Relaxed structures from a DFT study of Lu on Hf's site next to Si on Hf's site in HfO2 (P21/c)

They can include metastable forms, forms that only their symmetry keeps from distorting, and reference structures, such as a clean host or a free molecule. Many lattices were held, and may come from another functional. Learned potentials proposed many of the starting structures, and made any amorphous part.

A supercell with the defect (30 Hf, 1 Lu, 64 O and 1 Si atoms, charge -1), relaxed in r2SCAN:
96
Lattice="1.7293 0 -10.4475 9.3624 0 5.2101 -5.1136 -10.3633 0.0068" pbc="T T T"
O 2.129 -0.81 -9.991
Hf 0.451 -2.303 -9.26
Si -1.944 -10.224 -9.025
O -0.804 -6.105 -8.65
O 1.072 -8.983 -7.986
O 1.035 -3.911 -7.95
O 1.533 -6.508 -7.741
O 1.387 -1.462 -7.572
O -1.994 -9.618 -7.446
O 3.368 -4.296 -7.038
Hf -0.043 -5.421 -6.754
Hf 5.084 -5.383 -6.75
Lu 5.079 -0.199 -6.732
Hf 2.186 -7.969 -6.31
Hf 2.156 -2.837 -6.26
Hf 7.364 -2.766 -6.284
O -1.214 -6.987 -6.107
O 3.842 -6.814 -6.028
O 3.852 -1.773 -5.988
O 5.594 -8.864 -5.523
O 5.778 -3.896 -5.355
O 0.648 -9.053 -5.299
O 0.584 -3.951 -5.311
O 1.064 -6.436 -5.117
O 6.245 -6.39 -5.146
O 6.272 -1.284 -5.076
O 1.081 -1.282 -5.014
O -2.123 -8.788 -4.604
O 2.924 -8.631 -4.428
O 2.922 -3.497 -4.367
O 8.106 -3.434 -4.391
Hf -0.489 -7.593 -4.185
Hf 4.647 -2.377 -4.155
Hf 4.665 -7.578 -4.147
Hf -0.486 -2.357 -4.085
Hf -3.354 -10.156 -3.703
Hf 1.744 -10.13 -3.704
Hf 1.733 -4.992 -3.698
Hf 6.881 -4.945 -3.73
O -1.664 -6.094 -3.408
O 3.461 -6.055 -3.409
O 3.468 -0.894 -3.406
O 8.555 -0.856 -3.41
O 0.149 -9.023 -2.738
O 0.19 -3.855 -2.707
O 5.306 -3.856 -2.741
O 5.005 -8.894 -2.621
O 0.657 -6.52 -2.494
O 5.828 -6.489 -2.545
O 5.777 -1.34 -2.504
O 0.664 -1.32 -2.364
O -2.581 -9.44 -1.873
O 2.413 -9.535 -1.774
O 2.499 -4.334 -1.788
O 7.616 -4.322 -1.81
Hf 4.244 -5.423 -1.561
Hf -0.894 -5.392 -1.513
Hf 4.229 -0.213 -1.547
Hf 9.329 -0.198 -1.541
Hf 6.369 -8.057 -1.213
Hf 1.313 -7.996 -1.099
Hf 1.395 -2.838 -1.09
Hf 6.455 -2.799 -1.103
O -2.095 -6.897 -0.777
O 3.033 -6.902 -0.818
O 3.09 -1.743 -0.831
O 8.138 -1.718 -0.774
O -0.252 -9.099 -0.123
O 4.865 -9.122 -0.092
O 4.876 -3.94 -0.127
O -0.201 -3.842 -0.095
O 5.371 -6.462 0.062
O 0.214 -6.408 0.119
O 5.384 -1.251 0.093
O -3.071 -8.853 0.699
O 2.053 -8.619 0.812
O 7.165 -3.461 0.816
O 2.095 -3.429 0.822
Hf -1.315 -7.553 1.076
Hf 3.781 -7.55 1.056
Hf 3.873 -2.414 1.072
Hf 0.887 -10.146 1.529
Hf 6.003 -4.982 1.511
Hf 0.895 -4.94 1.537
O 2.708 -0.853 1.667
O 2.617 -6.036 1.793
O 7.748 -0.829 1.829
O 4.456 -9.025 2.451
O 4.46 -3.864 2.496
O 4.918 -6.514 2.684
O 5.006 -1.378 2.691
O 1.608 -9.493 3.419
O 6.771 -4.297 3.413
Hf 8.482 -0.11 3.742
Hf 5.532 -7.985 4.082
O 7.436 -1.689 4.48

A supercell with the defect (30 Hf, 1 Lu, 64 O and 1 Si atoms, charge -1), relaxed in HSE06:
96
Lattice="1.7293 0 -10.4475 9.3624 0 5.2101 -5.1136 -10.3633 0.0068" pbc="T T T"
O 2.118 -0.8 -9.974
Hf 0.444 -2.301 -9.256
Si -1.943 -10.225 -9.028
O -0.81 -6.116 -8.639
O 1.082 -8.982 -7.995
O 1.045 -3.915 -7.96
O 1.523 -6.507 -7.735
O 1.366 -1.47 -7.558
O -1.994 -9.607 -7.46
O 3.379 -4.28 -7.056
Hf -0.047 -5.422 -6.757
Hf 5.08 -5.384 -6.751
Lu 5.071 -0.197 -6.729
Hf 2.192 -7.968 -6.31
Hf 2.159 -2.84 -6.259
Hf 7.368 -2.765 -6.284
O -1.224 -6.973 -6.093
O 3.831 -6.796 -6.01
O 3.84 -1.764 -5.969
O 5.599 -8.854 -5.536
O 5.79 -3.894 -5.364
O 0.658 -9.046 -5.304
O 0.596 -3.953 -5.319
O 1.052 -6.438 -5.111
O 6.233 -6.388 -5.141
O 6.263 -1.286 -5.068
O 1.071 -1.284 -5.002
O -2.113 -8.804 -4.623
O 2.936 -8.65 -4.447
O 2.933 -3.517 -4.383
O 8.115 -3.445 -4.407
Hf -0.495 -7.595 -4.189
Hf 4.642 -2.379 -4.154
Hf 4.662 -7.58 -4.149
Hf -3.347 -10.154 -3.707
Hf 1.746 -10.129 -3.705
Hf 1.737 -4.996 -3.7
Hf 6.886 -4.945 -3.731
O -1.673 -6.107 -3.394
O 3.452 -6.074 -3.392
O 3.459 -0.908 -3.392
O 8.543 -0.87 -3.392
O 0.157 -9.025 -2.747
O 0.201 -3.859 -2.716
O 5.317 -3.859 -2.749
O 5.004 -8.889 -2.618
O 0.647 -6.518 -2.487
O 5.821 -6.486 -2.54
O 5.766 -1.339 -2.497
O 0.654 -1.321 -2.353
O -2.572 -9.426 -1.892
O 2.417 -9.52 -1.79
O 2.512 -4.322 -1.808
O 7.627 -4.305 -1.828
Hf 4.241 -5.425 -1.564
Hf -0.899 -5.393 -1.516
Hf 4.224 -0.213 -1.549
Hf 9.322 -0.196 -1.54
Hf 6.366 -8.056 -1.215
Hf 1.316 -7.996 -1.1
Hf 1.404 -2.844 -1.098
Hf 6.461 -2.798 -1.103
O -2.103 -6.885 -0.764
O 3.023 -6.887 -0.8
O 3.082 -1.731 -0.819
O 8.126 -1.701 -0.754
O -0.243 -9.095 -0.132
O 4.875 -9.121 -0.096
O 4.889 -3.937 -0.135
O -0.188 -3.836 -0.104
O 5.358 -6.463 0.068
O 0.201 -6.405 0.125
O 5.374 -1.252 0.098
O -3.062 -8.866 0.683
O 2.062 -8.634 0.794
O 7.176 -3.476 0.8
O 2.109 -3.45 0.8
Hf -1.316 -7.55 1.075
Hf 3.775 -7.55 1.056
Hf 3.871 -2.413 1.067
Hf 8.872 -2.355 1.126
Hf 0.891 -10.146 1.529
Hf 6.007 -4.981 1.51
Hf 0.899 -4.937 1.536
O 2.694 -0.868 1.679
O 2.604 -6.055 1.811
O 7.739 -0.843 1.847
O 4.467 -9.028 2.444
O 4.468 -3.869 2.485
O 4.909 -6.514 2.69
O 4.998 -1.38 2.694
O 1.617 -9.476 3.402
O 6.781 -4.282 3.397
Hf 8.478 -0.107 3.741
Hf 5.536 -7.985 4.079
O 7.427 -1.669 4.5

A supercell with the defect (30 Hf, 1 Lu, 64 O and 1 Si atoms, charge -1), relaxed in PBEsol:
96
Lattice="1.7293 0 -10.4475 9.3624 0 5.2101 -5.1136 -10.3633 0.0068" pbc="T T T"
O 2.114 -0.819 -10.006
Hf 0.453 -2.299 -9.265
Si -1.964 -10.222 -9.015
O -0.804 -6.101 -8.649
O 1.074 -8.983 -7.982
O 1.036 -3.904 -7.947
O 1.533 -6.508 -7.743
O 1.403 -1.453 -7.583
O -1.983 -9.613 -7.424
O 3.37 -4.297 -7.039
Hf -0.04 -5.424 -6.754
Hf 5.086 -5.389 -6.749
Lu 5.087 -0.207 -6.731
Hf 2.184 -7.975 -6.31
Hf 2.159 -2.838 -6.264
Hf 7.36 -2.771 -6.287
O -1.216 -6.981 -6.102
O 3.842 -6.817 -6.028
O 3.857 -1.772 -5.989
O 5.595 -8.869 -5.52
O 5.778 -3.898 -5.354
O 0.646 -9.057 -5.298
O 0.587 -3.95 -5.309
O 1.066 -6.435 -5.12
O 6.244 -6.39 -5.147
O 6.275 -1.284 -5.077
O 1.082 -1.277 -5.024
O -2.126 -8.775 -4.593
O 2.926 -8.631 -4.428
O 2.924 -3.492 -4.368
O 8.107 -3.433 -4.394
Hf -0.484 -7.586 -4.182
Hf 4.651 -2.371 -4.154
Hf 4.67 -7.574 -4.146
Hf -0.482 -2.351 -4.086
Hf -3.355 -10.15 -3.704
Hf 1.743 -10.126 -3.703
Hf 1.732 -4.986 -3.7
Hf 6.88 -4.939 -3.73
O -1.664 -6.091 -3.406
O 3.462 -6.054 -3.411
O 3.469 -0.889 -3.408
O 8.555 -0.858 -3.409
O 0.151 -9.022 -2.734
O 0.19 -3.855 -2.706
O 5.307 -3.855 -2.738
O 5.017 -8.9 -2.624
O 0.657 -6.521 -2.498
O 5.828 -6.489 -2.545
O 5.777 -1.34 -2.506
O 0.664 -1.324 -2.375
O -2.584 -9.446 -1.868
O 2.421 -9.535 -1.777
O 2.502 -4.334 -1.792
O 7.619 -4.32 -1.812
Hf 4.247 -5.427 -1.562
Hf -0.893 -5.399 -1.513
Hf 4.23 -0.218 -1.545
Hf 9.337 -0.203 -1.54
Hf 6.368 -8.055 -1.207
Hf 1.312 -8.002 -1.099
Hf 1.392 -2.844 -1.093
Hf 6.454 -2.803 -1.103
O -2.096 -6.9 -0.776
O 3.031 -6.901 -0.818
O 3.086 -1.744 -0.83
O 8.138 -1.718 -0.775
O -0.252 -9.101 -0.12
O 4.865 -9.119 -0.091
O 4.877 -3.939 -0.125
O -0.202 -3.848 -0.094
O 5.369 -6.458 0.061
O 0.213 -6.41 0.118
O 5.382 -1.25 0.091
O -3.073 -8.844 0.704
O 2.055 -8.618 0.81
O 7.168 -3.458 0.815
O 2.096 -3.432 0.818
Hf -1.316 -7.55 1.079
Hf 3.783 -7.544 1.056
Hf 3.873 -2.409 1.071
Hf 0.885 -10.14 1.528
Hf 6.001 -4.975 1.511
Hf 0.892 -4.936 1.536
O 2.698 -0.859 1.675
O 2.615 -6.035 1.794
O 7.747 -0.827 1.828
O 4.456 -9.024 2.452
O 4.461 -3.861 2.5
O 4.917 -6.514 2.683
O 5.001 -1.376 2.689
O 1.612 -9.494 3.419
O 6.772 -4.299 3.412
Hf 8.485 -0.117 3.741
Hf 5.529 -7.99 4.082
O 7.432 -1.693 4.475

A supercell with the defect (30 Hf, 1 Lu, 64 O and 1 Si atoms, charge -1), relaxed in RPBE:
96
Lattice="1.7293 0 -10.4475 9.3624 0 5.2101 -5.1136 -10.3633 0.0068" pbc="T T T"
O -1.369 -8.821 -9.712
Hf 0.462 -2.305 -9.267
Si -1.97 -10.223 -9.014
O -0.788 -6.078 -8.675
O 1.06 -8.979 -7.972
O 1.019 -3.899 -7.935
O 1.548 -6.508 -7.748
O 1.439 -1.44 -7.604
O -1.998 -9.641 -7.412
O 3.347 -4.329 -7.004
Hf -0.04 -5.421 -6.751
Hf 5.09 -5.383 -6.75
Lu 5.081 -0.201 -6.732
Hf 2.181 -7.972 -6.308
Hf 2.154 -2.831 -6.263
Hf 7.361 -2.766 -6.284
O -1.187 -7.021 -6.138
O 3.865 -6.849 -6.064
O 3.877 -1.802 -6.02
O 5.588 -8.887 -5.497
O 0.634 -9.064 -5.289
O 0.568 -3.952 -5.298
O 5.764 -3.901 -5.344
O 6.261 -6.391 -5.153
O 1.081 -6.431 -5.123
O 6.289 -1.282 -5.083
O 1.097 -1.274 -5.037
O -2.138 -8.758 -4.572
O 2.901 -8.593 -4.391
O 8.092 -3.411 -4.361
O 2.897 -3.454 -4.331
Hf -0.481 -7.59 -4.179
Hf 4.651 -2.375 -4.154
Hf 4.67 -7.576 -4.145
Hf -0.479 -2.356 -4.089
Hf -3.359 -10.155 -3.699
Hf 1.743 -10.131 -3.699
Hf 1.729 -4.985 -3.692
Hf 6.879 -4.942 -3.727
O -1.645 -6.065 -3.437
O 3.484 -6.016 -3.442
O 3.491 -0.859 -3.438
O 8.581 -0.828 -3.444
O 0.14 -9.017 -2.723
O 5.292 -3.85 -2.729
O 0.172 -3.847 -2.693
O 5.014 -8.905 -2.63
O 5.84 -6.495 -2.551
O 0.671 -6.524 -2.502
O 5.793 -1.342 -2.512
O 0.682 -1.321 -2.385
O -2.598 -9.468 -1.84
O 7.592 -4.357 -1.774
O 2.405 -9.566 -1.74
O 2.473 -4.362 -1.747
Hf 4.246 -5.42 -1.56
Hf -0.89 -5.395 -1.51
Hf 4.232 -0.215 -1.544
Hf 9.346 -0.201 -1.547
Hf 6.374 -8.054 -1.209
Hf 1.312 -7.999 -1.094
Hf 1.382 -2.829 -1.079
Hf 6.452 -2.798 -1.1
O 3.109 -1.777 -0.862
O -2.079 -6.924 -0.802
O 3.054 -6.933 -0.849
O 8.165 -1.752 -0.811
O -0.265 -9.106 -0.111
O 4.852 -9.123 -0.087
O -0.218 -3.857 -0.083
O 4.86 -3.946 -0.115
O 5.391 -6.458 0.055
O 0.229 -6.412 0.113
O 5.397 -1.248 0.086
O 0.411 -0.832 0.419
O 2.033 -8.584 0.848
O 7.146 -3.427 0.849
O 2.064 -3.387 0.862
Hf -1.317 -7.557 1.079
Hf 3.787 -7.547 1.054
Hf 3.871 -2.412 1.075
Hf 0.884 -10.145 1.532
Hf 6 -4.98 1.512
Hf 0.89 -4.942 1.541
O 2.721 -0.826 1.642
O 2.642 -5.996 1.756
O 7.768 -0.798 1.795
O 4.44 -9.02 2.462
O 4.447 -3.856 2.511
O 4.933 -6.518 2.677
O 5.014 -1.378 2.685
O 6.751 -4.329 3.444
O 1.587 -9.532 3.458
Hf 8.486 -0.117 3.742
Hf 5.526 -7.989 4.089
O 7.457 -1.728 4.444
